Relaxed structures: Fm-3m LiF(100) on C2/m Gd3BiO3(100)

6 cells of LiF(100) on 1 of Gd3BiO3(100), with [001] along [010]; the film is strained by −0.8% and −0.9% in the plane and +0.8% along its normal. The learned potential PET-MAD placed the film on the substrate, for up to three pairs of terminations. DFT then relaxed up to 6 Å on each side of the interface, with the rest of the substrate held and the rest of the film rigid, and the same atoms of each slab alone.

The interface (8 Bi, 54 F, 24 Gd, 54 Li and 24 O atoms), relaxed in r2SCAN+rVV10:
164
Lattice="3.9347 0 0 0 11.7942 0 0 0 53.76" pbc="T T F"
O 3.933 2.961 6.992
Bi 1.965 8.061 7.207
Gd 3.932 5.14 7.617
Gd 3.93 10.626 7.672
Gd 1.966 2.316 7.799
O 1.965 11.754 7.949
O 1.966 4.477 8.321
O 3.933 5.829 9.717
O 3.934 10.346 9.873
Gd 3.931 7.993 10.025
Gd 1.964 11.494 10.361
Bi 0 2.198 10.486
Gd 1.966 5.072 10.507
O 1.966 7.558 11.09
O 1.967 11.376 12.558
Gd 1.967 2.103 13.233
Bi 0 4.946 13.216
Gd 1.967 7.511 13.324
Gd 0 10.92 13.598
O 0 8.603 13.687
O 0 1.306 14.022
O 1.967 2.689 15.427
O 1.967 7.186 15.761
Gd 1.967 4.869 15.85
Gd 0 8.278 16.125
Gd 0 1.891 16.216
Bi 1.967 10.843 16.233
O 0 4.413 16.891
O 0 8.219 18.351
Bi 1.967 1.788 19.009
Gd 0 10.74 19.026
Gd 0 4.353 19.117
Gd 1.967 7.762 19.392
O 1.967 5.445 19.48
O 1.967 9.942 19.815
O 0 11.325 21.22
Gd 0 1.711 21.643
O 0 4.028 21.555
Gd 1.967 5.12 21.918
Bi 0 7.685 22.026
Gd 1.967 10.528 22.009
O 1.967 1.255 22.684
O 1.968 5.063 24.139
Gd 1.968 7.561 24.764
Bi 0.001 10.392 24.792
Gd 1.968 1.125 24.934
Gd 0.001 4.579 25.201
O 0.001 2.239 25.392
O 0.001 6.776 25.559
O 1.968 8.104 26.997
O 1.968 0.847 27.337
Gd 1.968 10.299 27.476
Gd 0.001 1.952 27.697
Gd 0.001 7.367 27.697
Bi 1.968 4.542 27.829
O 0.001 9.652 28.317
F 0.001 0.754 29.803
Li 0.001 9.874 30.165
Li 1.969 0.42 30.438
F 0.001 7.914 30.468
F 1.968 10.224 30.467
Li 1.968 4.176 30.694
Li 1.968 7.961 30.79
F 1.968 2.231 30.889
Li 0.001 2.331 30.929
Li 0.001 5.998 30.887
F 1.968 6.115 30.936
F 0.001 4.156 30.972
Li 1.968 10.121 32.541
F 0.001 10.092 32.618
F 1.968 0.223 32.684
F 1.968 8.173 32.684
F 0.001 2.125 32.828
Li 1.968 2.205 32.796
Li 1.968 6.099 32.822
F 0.001 6.185 32.846
Li 0.001 8.137 32.773
Li 0.001 0.199 32.887
Li 0.001 4.173 32.852
F 1.968 4.156 32.899
F 0.001 0.21 34.784
Li 1.968 0.218 34.789
Li 0.001 2.201 34.805
F 1.968 2.169 34.805
F 0.001 4.166 34.823
Li 1.968 4.166 34.811
Li 0.001 6.152 34.799
F 1.968 6.171 34.803
F 0.001 8.136 34.758
Li 1.968 8.133 34.765
Li 0.001 10.058 34.769
F 1.968 10.077 34.755
Li 0.001 0.241 36.791
F 1.968 0.241 36.791
F 0.001 2.207 36.791
Li 1.968 2.207 36.791
Li 0.001 4.173 36.791
F 1.968 4.173 36.791
F 0.001 6.138 36.791
Li 1.968 6.138 36.791
Li 0.001 8.104 36.791
F 1.968 8.104 36.791
F 0.001 10.07 36.791
Li 1.968 10.07 36.791
F 0.001 0.241 38.79
Li 1.968 0.241 38.79
Li 0.001 2.207 38.79
F 1.968 2.207 38.79
F 0.001 4.173 38.79
Li 1.968 4.173 38.79
Li 0.001 6.138 38.79
F 1.968 6.138 38.79
F 0.001 8.104 38.79
Li 1.968 8.104 38.79
Li 0.001 10.07 38.79
F 1.968 10.07 38.79
Li 0.001 0.241 40.789
F 1.968 0.241 40.789
F 0.001 2.207 40.789
Li 1.968 2.207 40.789
Li 0.001 4.173 40.789
F 1.968 4.173 40.789
F 0.001 6.138 40.789
Li 1.968 6.138 40.789
Li 0.001 8.104 40.789
F 1.968 8.104 40.789
F 0.001 10.07 40.789
Li 1.968 10.07 40.789
F 0.001 0.241 42.788
Li 1.968 0.241 42.788
Li 0.001 2.207 42.788
F 1.968 2.207 42.788
F 0.001 4.173 42.788
Li 1.968 4.173 42.788
Li 0.001 6.138 42.788
F 1.968 6.138 42.788
F 0.001 8.104 42.788
Li 1.968 8.104 42.788
Li 0.001 10.07 42.788
F 1.968 10.07 42.788
Li 0.005 0.242 44.799
F 1.97 0.241 44.789
F 0.003 2.207 44.789
Li 1.972 2.207 44.799
Li 0.005 4.173 44.799
F 1.97 4.173 44.789
F 0.003 6.138 44.789
Li 1.972 6.139 44.799
Li 0.005 8.104 44.799
F 1.97 8.104 44.789
F 0.003 10.07 44.789
Li 1.972 10.07 44.799
Li 1.971 0.239 46.743
Li 0.004 2.205 46.743
Li 1.971 4.171 46.743
Li 0.004 6.136 46.743
Li 1.971 8.102 46.743
Li 0.004 10.068 46.743
F 0.004 0.242 46.826
F 1.971 2.207 46.826
F 0.004 4.173 46.826
F 1.971 6.139 46.826
F 0.004 8.104 46.826
F 1.971 10.07 46.826

The strained slab of Fm-3m LiF(100) alone (54 F and 54 Li atoms), relaxed in r2SCAN+rVV10:
108
Lattice="3.9347 0 0 0 11.7942 0 0 0 30.24" pbc="T T F"
F 0.002 0.223 7.098
F 1.969 2.189 7.098
F 0.002 4.154 7.098
F 1.969 6.12 7.098
F 0.002 8.086 7.098
F 1.969 10.052 7.098
Li 1.97 0.222 7.157
Li 0.002 2.187 7.157
Li 1.97 4.153 7.157
Li 0.002 6.119 7.157
Li 1.97 8.085 7.157
Li 0.002 10.05 7.157
Li 0.001 0.222 9.111
F 1.969 0.223 9.124
F 0.001 2.189 9.124
Li 1.968 2.188 9.111
Li 0.001 4.154 9.111
F 1.969 4.155 9.124
F 0.001 6.12 9.124
Li 1.968 6.12 9.111
Li 0.001 8.085 9.111
F 1.969 8.086 9.124
F 0.001 10.052 9.124
Li 1.968 10.051 9.111
F 0.001 0.224 11.12
Li 1.968 0.223 11.121
Li 0 2.189 11.121
F 1.968 2.189 11.12
F 0.001 4.155 11.12
Li 1.968 4.154 11.121
Li 0 6.12 11.121
F 1.968 6.121 11.12
F 0.001 8.087 11.12
Li 1.968 8.086 11.121
Li 0 10.052 11.121
F 1.968 10.052 11.12
Li 0 0.224 13.122
F 1.967 0.224 13.122
F 0 2.19 13.122
Li 1.967 2.19 13.122
Li 0 4.156 13.122
F 1.967 4.156 13.122
F 0 6.121 13.122
Li 1.967 6.121 13.122
Li 0 8.087 13.122
F 1.967 8.087 13.122
F 0 10.053 13.122
Li 1.967 10.053 13.122
F 0 0.224 15.121
Li 1.967 0.224 15.121
Li 0 2.19 15.121
F 1.967 2.19 15.121
F 0 4.156 15.121
Li 1.967 4.156 15.121
Li 0 6.121 15.121
F 1.967 6.121 15.121
F 0 8.087 15.121
Li 1.967 8.087 15.121
Li 0 10.053 15.121
F 1.967 10.053 15.121
Li 0 0.224 17.12
F 1.967 0.224 17.12
F 0 2.19 17.12
Li 1.967 2.19 17.12
Li 0 4.156 17.12
F 1.967 4.156 17.12
F 0 6.121 17.12
Li 1.967 6.121 17.12
Li 0 8.087 17.12
F 1.967 8.087 17.12
F 0 10.053 17.12
Li 1.967 10.053 17.12
F 0 0.224 19.119
Li 1.967 0.224 19.119
Li 0 2.19 19.119
F 1.967 2.19 19.119
F 0 4.156 19.119
Li 1.967 4.156 19.119
Li 0 6.121 19.119
F 1.967 6.121 19.119
F 0 8.087 19.119
Li 1.967 8.087 19.119
Li 0 10.053 19.119
F 1.967 10.053 19.119
Li 0.004 0.225 21.13
F 1.969 0.224 21.12
F 0.002 2.19 21.12
Li 1.972 2.19 21.13
Li 0.004 4.156 21.13
F 1.969 4.156 21.12
F 0.002 6.121 21.12
Li 1.972 6.122 21.13
Li 0.004 8.088 21.13
F 1.969 8.087 21.12
F 0.002 10.053 21.12
Li 1.972 10.053 21.13
Li 1.97 0.223 23.075
Li 0.003 2.188 23.075
Li 1.97 4.154 23.075
Li 0.003 6.12 23.075
Li 1.97 8.085 23.075
Li 0.003 10.051 23.075
F 0.003 0.225 23.157
F 1.97 2.19 23.157
F 0.003 4.156 23.157
F 1.97 6.122 23.157
F 0.003 8.088 23.157
F 1.97 10.053 23.157
